Relaxed structures: I4/m Nb5Te4(110) on Fm-3m Pd(111)

3 cells of Nb5Te4(110) on 12 of Pd(111), with [1-11] along [2-31]; the film is strained by +2.1% and −4.4% in the plane and +1.1% along its normal. The learned potential PET-MAD placed the film on the substrate, for up to three pairs of terminations. DFT then relaxed up to 6 Å on each side of the interface, with the rest of the substrate held and the rest of the film rigid, and the same atoms of each slab alone.

The interface (30 Nb, 72 Pd and 24 Te atoms), relaxed in r2SCAN+rVV10:
126
Lattice="-1.3779 7.1597 0 -11.023 0 0 0 0 40.32" pbc="T T F"
Pd -9.642 0.795 7.279
Pd -6.887 0.795 7.279
Pd -4.131 0.795 7.279
Pd -1.375 0.795 7.279
Pd -11.02 3.182 7.279
Pd -8.265 3.182 7.279
Pd -5.509 3.182 7.279
Pd -2.753 3.182 7.279
Pd -9.642 5.568 7.279
Pd -6.887 5.568 7.279
Pd -4.131 5.568 7.279
Pd -1.375 5.568 7.279
Pd -11.022 1.588 9.534
Pd -8.266 1.588 9.534
Pd -5.511 1.588 9.534
Pd -2.755 1.588 9.534
Pd -9.644 3.975 9.534
Pd -6.888 3.975 9.534
Pd -4.133 3.975 9.534
Pd -1.377 3.975 9.534
Pd -11.022 6.361 9.534
Pd -8.266 6.361 9.534
Pd -5.511 6.361 9.534
Pd -2.755 6.361 9.534
Pd -8.267 0 11.761
Pd -5.512 0 11.761
Pd -2.756 0 11.761
Pd 0 0 11.761
Pd -9.645 2.387 11.761
Pd -6.889 2.387 11.761
Pd -4.134 2.387 11.761
Pd -1.378 2.387 11.761
Pd -11.023 4.773 11.761
Pd -8.267 4.773 11.761
Pd -5.511 4.773 11.761
Pd -2.756 4.773 11.761
Pd -9.637 0.817 13.966
Pd -6.878 0.804 13.964
Pd -4.12 0.809 13.981
Pd -1.366 0.823 13.978
Pd -11.003 3.215 14.009
Pd -8.248 3.222 14.012
Pd -5.508 3.215 14.014
Pd -2.75 3.208 14.009
Pd -9.633 5.587 14.005
Pd -6.874 5.584 14.02
Pd -4.122 5.58 13.994
Pd -1.368 5.582 13.983
Pd -11.019 1.63 16.209
Pd -8.256 1.622 16.171
Pd -5.498 1.611 16.182
Pd -2.739 1.623 16.215
Pd -11.036 6.395 16.208
Pd -8.261 6.384 16.242
Pd -5.479 6.375 16.242
Pd -2.742 6.383 16.197
Pd -9.621 4.042 16.292
Pd -6.883 4.046 16.341
Pd -4.145 4.02 16.292
Pd -1.369 4.023 16.265
Pd -6.88 2.341 18.436
Pd -9.639 2.404 18.437
Pd -9.643 7.126 18.423
Pd -6.875 7.096 18.431
Pd -4.114 2.38 18.461
Pd -1.36 2.503 18.512
Pd -4.113 7.131 18.464
Pd -1.383 7.149 18.473
Pd -11.009 4.813 18.595
Pd -2.76 4.803 18.582
Pd -8.26 4.747 18.792
Pd -5.506 4.74 18.78
Te -1.444 1.044 20.608
Te -8.772 1.153 20.648
Te -5.088 1.161 20.646
Nb -10.581 3.302 20.768
Nb -6.864 3.296 20.822
Nb -3.091 3.32 20.759
Te -8.633 5.323 21.419
Te -4.949 5.296 21.399
Te -1.259 5.333 21.392
Nb -10.632 0.631 22.665
Nb -6.938 0.636 22.694
Nb -3.281 0.606 22.677
Nb -8.715 2.883 23.132
Nb -5.01 2.881 23.133
Nb -1.353 2.88 23.121
Nb -10.477 5.093 23.612
Nb -6.783 5.1 23.599
Nb -3.108 5.1 23.603
Te -8.784 0.426 24.805
Te -5.103 0.423 24.818
Te -1.43 0.431 24.808
Nb -10.556 2.437 25.401
Nb -6.881 2.437 25.401
Nb -3.207 2.437 25.401
Te -8.657 4.566 25.666
Te -4.983 4.566 25.666
Te -1.309 4.566 25.666
Te -10.592 1.277 27.922
Te -6.917 1.277 27.922
Te -3.243 1.277 27.922
Nb -8.693 3.406 28.189
Nb -5.019 3.406 28.189
Nb -1.344 3.406 28.189
Te -10.48 5.439 28.765
Te -6.806 5.439 28.765
Te -3.132 5.439 28.765
Nb -8.76 0.756 30.016
Nb -5.085 0.756 30.016
Nb -1.411 0.756 30.016
Nb -10.54 2.992 30.383
Nb -6.866 2.992 30.383
Nb -3.192 2.992 30.383
Nb -8.638 5.199 30.938
Nb -4.964 5.199 30.938
Nb -1.29 5.199 30.938
Te -10.597 0.515 32.232
Te -6.923 0.515 32.232
Te -3.248 0.515 32.232
Nb -8.712 2.613 32.367
Nb -5.038 2.613 32.367
Nb -1.363 2.613 32.367
Te -10.503 4.616 33.114
Te -6.829 4.616 33.114
Te -3.154 4.616 33.114

The strained slab of I4/m Nb5Te4(110) alone (30 Nb and 24 Te atoms), relaxed in r2SCAN+rVV10:
54
Lattice="-1.3779 7.1597 0 -11.023 0 0 0 0 26.88" pbc="T T F"
Te -8.689 1.211 6.833
Te -5.017 1.212 6.847
Te -1.339 1.213 6.845
Nb -10.478 3.118 7.811
Nb -6.814 3.118 7.81
Nb -3.139 3.118 7.808
Te -8.606 5.318 8.166
Te -4.932 5.317 8.166
Te -1.256 5.316 8.164
Nb -10.559 0.892 9.138
Nb -6.909 0.893 9.139
Nb -3.211 0.895 9.137
Nb -8.668 2.965 9.959
Nb -4.997 2.962 9.953
Nb -1.316 2.965 9.955
Nb -10.453 5.081 10.349
Nb -3.106 5.076 10.348
Nb -6.78 5.074 10.351
Te -8.747 0.49 11.405
Te -5.074 0.49 11.393
Te -1.398 0.49 11.396
Nb -10.541 2.434 12.192
Nb -6.867 2.434 12.192
Nb -3.193 2.434 12.192
Te -8.643 4.564 12.457
Te -4.969 4.564 12.457
Te -1.294 4.564 12.457
Te -10.577 1.275 14.713
Te -6.903 1.275 14.713
Te -3.229 1.275 14.713
Nb -8.679 3.405 14.979
Nb -5.004 3.405 14.979
Nb -1.33 3.405 14.979
Te -10.466 5.437 15.556
Te -6.792 5.437 15.556
Te -3.118 5.437 15.556
Nb -8.746 0.754 16.807
Nb -5.071 0.754 16.807
Nb -1.397 0.754 16.807
Nb -10.526 2.99 17.174
Nb -6.852 2.99 17.174
Nb -3.178 2.99 17.174
Nb -8.624 5.197 17.729
Nb -4.95 5.197 17.729
Nb -1.276 5.197 17.729
Te -10.583 0.513 19.023
Te -6.908 0.513 19.023
Te -3.234 0.513 19.023
Nb -8.698 2.611 19.157
Nb -5.024 2.611 19.157
Nb -1.349 2.611 19.157
Te -10.489 4.614 19.904
Te -6.814 4.614 19.904
Te -3.14 4.614 19.904
